Relaxed crystal structures

PbHfCl6 (P-31c), relaxed in r2SCAN+rVV10:
{"group": "P-31c", "cell": {"a": 6.489, "c": 12.219}, "sites": [["Pb", "2b", 0, 0, 0], ["Hf", "2c", "1/3", "2/3", 0.25], ["Cl", "12i", 0.0123, 0.3693, 0.135]]}

Hf3Cl10 (P-1), relaxed in r2SCAN+rVV10:
{"group": "P-1", "cell": {"a": 8.975, "b": 6.348, "c": 9.112, "alpha": 82.12, "beta": 55.44, "gamma": 60.89}, "sites": [["Hf", "1a", 0, 0, 0], ["Hf", "2i", 0.893, -0.0036, 0.374], ["Cl", "2i", 0.2189, -0.0082, 0.0898], ["Cl", "2i", 0.6895, 0.33, 0.277], ["Cl", "2i", 0.9711, 0.6662, 0.1803], ["Cl", "2i", 0.5992, -0.0069, 0.6322], ["Cl", "2i", 0.8653, 0.3131, 0.5442]]}

Hf3Cl10 (P-1), relaxed in r2SCAN+rVV10:
{"group": "P-1", "cell": {"a": 7.088, "b": 6.937, "c": 9.086, "alpha": 71.3, "beta": 78.65, "gamma": 57.89}, "sites": [["Hf", "1a", 0, 0, 0], ["Hf", "2i", 0.8633, 0.0799, 0.3152], ["Cl", "2i", 0.2634, 0.877, 0.2009], ["Cl", "2i", 0.7841, 0.3939, 0.0652], ["Cl", "2i", 0.7881, 0.8417, 0.2073], ["Cl", "2i", 0.4979, 0.2814, 0.4109], ["Cl", "2i", 0.0017, 0.2564, 0.441]]}

Hf3Cl10 (P-1), relaxed in PBEsol:
{"group": "P-1", "cell": {"a": 7.431, "b": 8.16, "c": 9.109, "alpha": 71.27, "beta": 76.2, "gamma": 53.77}, "sites": [["Hf", "1a", 0, 0, 0], ["Hf", "2i", 0.8663, 0.0726, 0.3199], ["Cl", "2i", 0.2644, 0.856, 0.1999], ["Cl", "2i", 0.8015, 0.3413, 0.0746], ["Cl", "2i", 0.7821, 0.8866, 0.2088], ["Cl", "2i", 0.4985, 0.2753, 0.4178], ["Cl", "2i", 0.0092, 0.2139, 0.4365]]}

Hf2Cl7 (C2), relaxed in r2SCAN+rVV10:
{"group": "C2", "cell": {"a": 15.888, "b": 6.306, "c": 12.24, "beta": 119.61}, "sites": [["Hf", "4c", 0.9694, 0, 0.0934], ["Hf", "4c", 0.8937, 0.011, 0.2928], ["Cl", "2a", 0, 0.3228, 0], ["Cl", "4c", 0.1214, 0.8391, 0.1205], ["Cl", "4c", 0.9371, 0.6904, 0.1946], ["Cl", "4c", 0.0522, 0.1557, 0.3089], ["Cl", "4c", 0.816, 0.1575, 0.0735], ["Cl", "4c", 0.8732, 0.3196, 0.38], ["Cl", "4c", 0.7549, 0.8322, 0.2606], ["Cl", "2b", 0, 0.8255, 0.5]]}

Hf2Cl7 (C2), relaxed in r2SCAN+rVV10:
{"group": "C2", "cell": {"a": 11.781, "b": 7.107, "c": 11.968, "beta": 101.08}, "sites": [["Hf", "2a", 0, 0, 0], ["Hf", "4c", 0.9451, -0.0131, 0.2319], ["Hf", "2b", 0, 0.2926, 0.5], ["Cl", "4c", 0.8009, 0.0106, 0.0485], ["Cl", "4c", 0.0504, 0.2509, 0.1472], ["Cl", "4c", 0.0675, 0.7589, 0.1512], ["Cl", "4c", 0.8375, 0.7511, 0.2991], ["Cl", "4c", 0.8474, 0.2481, 0.3254], ["Cl", "4c", 0.0957, 0.0157, 0.4097], ["Cl", "4c", 0.1135, 0.502, 0.4222]]}

Hf3Cl10 (Cm), relaxed in r2SCAN+rVV10:
{"group": "Cm", "cell": {"a": 6.184, "b": 17.469, "c": 6.085, "beta": 89.7}, "sites": [["Hf", "2a", 0.038, 0, 0], ["Hf", "4b", 0.473, 0.1058, -0.0074], ["Cl", "2a", 0.317, 0, 0.3014], ["Cl", "2a", 0.6825, 0, 0.7638], ["Cl", "4b", 0.1395, 0.1061, 0.7569], ["Cl", "4b", 0.8182, 0.0965, 0.2198], ["Cl", "4b", 0.3235, 0.1921, 0.24], ["Cl", "4b", 0.6283, 0.1905, 0.742]]}

Hf3Cl10 (C2/m), relaxed in r2SCAN+rVV10:
{"group": "C2/m", "cell": {"a": 17.893, "b": 7.143, "c": 6.312, "beta": 103.81}, "sites": [["Hf", "2a", 0, 0, 0], ["Hf", "4i", 0.1711, 0, 0.1276], ["Cl", "4i", 0.0853, 0, 0.7389], ["Cl", "8j", 0.0853, 0.2485, 0.2127], ["Cl", "4i", 0.2493, 0, 0.4816], ["Cl", "4e", 0.25, 0.25, 0]]}
